Relaxed point defects in BeSiAs2 (Pca21)

Each is one defect in a periodic cell, named by the atoms that it adds and removes. Nearby atoms may have rearranged, and its site needn't be the most stable one. Unless it was free, the lattice is the bulk crystal's, which may come from another functional.

One interstitial H atom (As32Be16HSi16, charge +1), loosely relaxed in r2SCAN+rVV10:
65
Lattice="6.4886 -7.5132 0 -6.4886 -7.5132 0 0 0 -12.3276" pbc="T T T"
Be -0.526 -10.324 -12.323
Be 2.719 -4.699 -12.324
As -0.578 -10.253 -10.068
As -3.819 -4.765 -10.068
As 2.669 -4.757 -10.063
As -0.564 -2.76 -10.064
As -3.747 -8.375 -9.962
As 2.713 -8.377 -9.966
As -0.505 -6.641 -9.965
As -0.514 -14.155 -9.943
Si 1.617 -10.336 -9.26
Be 4.826 -8.5 -9.306
Si -1.62 -4.704 -9.252
Si -1.626 -12.196 -9.241
Be -1.625 -8.447 -9.242
Be -4.868 -6.577 -9.247
Be 1.613 -6.562 -9.244
Si 1.635 -2.807 -9.241
As 4.968 -8.276 -7.053
As -1.636 -8.5 -7.002
As 1.588 -6.477 -7.004
As -4.848 -6.446 -7.007
As -1.567 -12.065 -6.887
As 1.627 -10.381 -6.907
As -1.543 -4.628 -6.896
As 1.679 -2.87 -6.886
Si 0.56 -8.424 -6.151
Si -2.658 -6.566 -6.157
Be 0.529 -12.201 -6.148
Be 3.638 -10.58 -6.088
Be -2.703 -10.285 -6.147
Si 3.766 -6.439 -6.134
Be 0.549 -4.673 -6.145
Si 0.678 -0.881 -6.141
H 4.439 -9.222 -5.973
As 0.573 -12.278 -3.896
As -2.66 -10.254 -3.889
As 3.807 -10.282 -3.859
As 0.584 -4.756 -3.895
As 0.517 -8.371 -3.786
As -2.728 -6.64 -3.789
As 3.758 -6.63 -3.783
As 0.522 -0.863 -3.785
Si -1.616 -12.198 -3.056
Si 1.597 -10.331 -3.06
Be -1.608 -8.447 -3.072
Be 4.879 -8.449 -3.09
Be -4.853 -6.561 -3.064
Be 1.633 -6.563 -3.069
Si -1.605 -4.713 -3.055
Si 1.634 -2.817 -3.063
As -1.586 -8.527 -0.836
As 4.9 -8.531 -0.841
As -4.832 -6.502 -0.825
As 1.661 -6.499 -0.832
As -1.657 -12.134 -0.704
As 1.585 -10.408 -0.712
As -1.655 -4.623 -0.707
As 1.589 -2.892 -0.714
Si -0.552 -14.098 -0.006
Si -3.79 -8.449 -0.006
Si 2.695 -8.449 -0.013
Si -0.545 -6.582 -0.01
Be -3.769 -4.701 0
Be -0.523 -2.814 0.001

One interstitial H atom (As32Be16HSi16, charge -1), loosely relaxed in r2SCAN+rVV10:
65
Lattice="6.4886 -7.5132 0 -6.4886 -7.5132 0 0 0 -12.3276" pbc="T T T"
Si -3.578 -8.079 -12.192
H -2.811 -6.861 -11.595
As -0.586 -10.255 -10.079
As -3.839 -4.788 -10.103
As 2.659 -4.767 -10.087
As -0.592 -2.76 -10.08
As -0.528 -14.155 -9.991
As 2.721 -8.386 -9.984
As -0.502 -6.657 -9.98
As -3.788 -8.419 -9.882
Si -1.636 -12.209 -9.263
Si 1.618 -10.346 -9.267
Be 4.843 -8.46 -9.267
Be 1.614 -6.578 -9.255
Si -1.637 -4.718 -9.271
Be -1.647 -8.454 -9.23
Be -4.893 -6.588 -9.24
Si 1.592 -2.852 -9.227
As -1.657 -8.528 -6.996
As 4.82 -8.526 -7.021
As -4.922 -6.497 -6.999
As 1.583 -6.492 -7.012
As -1.602 -12.131 -6.904
As 1.651 -10.404 -6.908
As -1.599 -4.626 -6.906
As 1.634 -2.904 -6.877
Be 0.507 -12.205 -6.177
Be -2.738 -10.335 -6.166
Be 3.76 -10.334 -6.176
Si 0.555 -8.447 -6.183
Si -2.708 -6.577 -6.179
Si 3.787 -6.578 -6.179
Be 0.508 -4.704 -6.152
Si 0.533 -0.942 -6.173
As 0.554 -12.252 -3.923
As -2.696 -10.255 -3.914
As 3.813 -10.255 -3.914
As 0.573 -4.741 -3.897
As 0.517 -8.366 -3.816
As -2.745 -6.632 -3.806
As 3.75 -6.625 -3.805
As 0.5 -0.866 -3.81
Si -1.637 -12.184 -3.079
Si 1.615 -10.316 -3.088
Be -1.611 -8.456 -3.119
Be 4.866 -8.44 -3.087
Be -4.886 -6.554 -3.113
Be 1.626 -6.548 -3.075
Si -1.622 -4.686 -3.079
Si 1.612 -2.796 -3.017
As -1.527 -8.559 -0.905
As -4.895 -6.414 -0.898
As 4.885 -8.523 -0.845
As 1.65 -6.428 -0.837
As -1.685 -12.107 -0.725
As 1.597 -10.364 -0.737
As -1.654 -4.6 -0.734
As 1.656 -2.703 -0.684
Si -0.576 -14.073 -0.043
Be -0.51 -10.329 -0.019
Si 2.681 -8.395 -0.036
Si -0.576 -6.591 -0.032
Be -3.782 -4.663 -0.042
Be 2.682 -4.599 -0.026
Be -0.478 -2.797 -0.026

One interstitial H atom (As64Be32HSi32, atomic moments summing to 0.5 μB), relaxed in r2SCAN+rVV10:
129
Lattice="0 7.5132 -12.3276 0 7.5132 12.3276 12.9773 7.5132 0" pbc="T T T"
As 2.664 10.263 -10.077
As 5.907 12.279 -10.065
As 9.214 14.158 -9.963
As 12.462 15.907 -9.968
Be 1.61 8.458 -9.243
Si 4.85 10.352 -9.221
Si 8.108 12.212 -9.239
Be 11.343 14.097 -9.244
As 1.581 8.522 -7.001
As 11.315 14.027 -7.005
As 4.861 10.465 -6.858
As 8.152 12.137 -6.886
Si 0.545 6.576 -6.175
Si 3.79 8.474 -6.171
Be 0.515 10.313 -6.159
Be 6.99 10.35 -6.155
Be 10.264 12.22 -6.162
Si 7.062 14.1 -6.179
Si 10.283 15.975 -6.173
Be 3.69 12.367 -6.125
As 0.572 2.754 -3.903
As 3.819 4.767 -3.899
As 0.575 10.265 -3.899
As 7.066 10.26 -3.896
As 10.303 12.281 -3.9
As 0.51 6.647 -3.802
As 6.997 6.647 -3.801
As 3.752 8.388 -3.801
As 10.244 8.39 -3.805
As 3.831 12.286 -3.842
As 7.005 14.162 -3.805
As 10.246 15.908 -3.802
Si 1.619 4.7 -3.081
Be 4.871 6.578 -3.079
Be 1.628 8.455 -3.076
Be 8.122 8.451 -3.076
Si 11.348 10.335 -3.08
Si 1.609 12.213 -3.065
Si 8.104 12.21 -3.075
Be 4.886 14.11 -3.064
Be 11.359 14.093 -3.083
Be 8.119 15.974 -3.08
Si 11.351 17.852 -3.075
Si 4.878 10.307 -3.047
As 4.901 6.509 -0.839
As 1.651 8.525 -0.837
As 8.144 8.524 -0.837
As 4.902 14.024 -0.828
As 11.381 14.024 -0.844
As 8.139 16.042 -0.838
As 1.576 4.625 -0.729
As 4.829 10.402 -0.699
As 11.311 10.408 -0.727
As 1.579 12.137 -0.715
As 8.07 12.141 -0.722
As 11.313 17.925 -0.72
Be 2.71 2.815 -0.008
Be 5.955 4.703 0.002
Si 2.689 6.577 -0.016
Si 9.18 6.578 -0.009
Si 5.94 8.451 0
Si 12.423 8.454 -0.014
Be 2.71 10.326 0.005
Be 9.2 10.331 0
Be 5.958 12.218 0.009
Be 12.437 12.219 -0.009
Si 2.688 14.093 -0.008
Si 9.174 14.096 -0.009
Si 5.932 15.975 -0.003
Si 12.419 15.967 -0.011
Be 9.199 17.845 0
Be 12.443 19.731 0.008
As 12.377 12.286 2.248
As 2.667 10.264 2.265
As 9.149 10.269 2.262
As 5.907 12.287 2.268
As 9.152 17.781 2.262
As 12.395 19.796 2.269
As 2.724 6.641 2.357
As 5.976 8.392 2.368
As 2.725 14.158 2.365
As 9.207 14.164 2.364
As 5.964 15.918 2.372
As 12.459 15.906 2.361
Si 1.603 4.691 3.053
Be 4.858 6.582 3.061
Be 1.608 8.454 3.082
Be 8.101 8.458 3.087
Si 4.865 10.341 3.091
Si 11.349 10.338 3.084
Si 1.621 12.21 3.089
Si 8.107 12.216 3.089
Be 4.853 14.101 3.087
Be 11.334 14.099 3.082
Be 8.091 15.977 3.088
Si 11.35 17.851 3.089
As 4.873 6.542 5.293
As 1.588 8.517 5.32
As 8.08 8.539 5.326
As 4.823 14.037 5.325
As 11.302 14.034 5.32
As 8.052 16.056 5.328
As 1.603 4.609 5.396
As 4.898 10.421 5.443
As 11.387 10.417 5.441
As 1.657 12.136 5.441
As 8.143 12.146 5.441
As 11.391 17.923 5.442
Si 0.537 6.578 6.144
Si 3.799 8.456 6.147
Be 0.529 10.323 6.163
Be 7.011 10.34 6.166
Be 3.769 12.23 6.167
Be 10.255 12.228 6.163
Si 7.03 14.101 6.152
Si 10.267 15.976 6.151
H 2.962 5.998 6.945
As 7.063 10.269 8.426
As 10.306 12.281 8.425
As 0.504 6.642 8.521
As 3.756 8.389 8.52
Be 1.627 8.452 9.24
Si 4.863 10.334 9.25
Si 8.107 12.213 9.25
Be 11.357 14.09 9.247
As 1.653 8.523 11.481
As 11.388 14.019 11.487
As 4.822 10.413 11.603
As 8.067 12.141 11.603
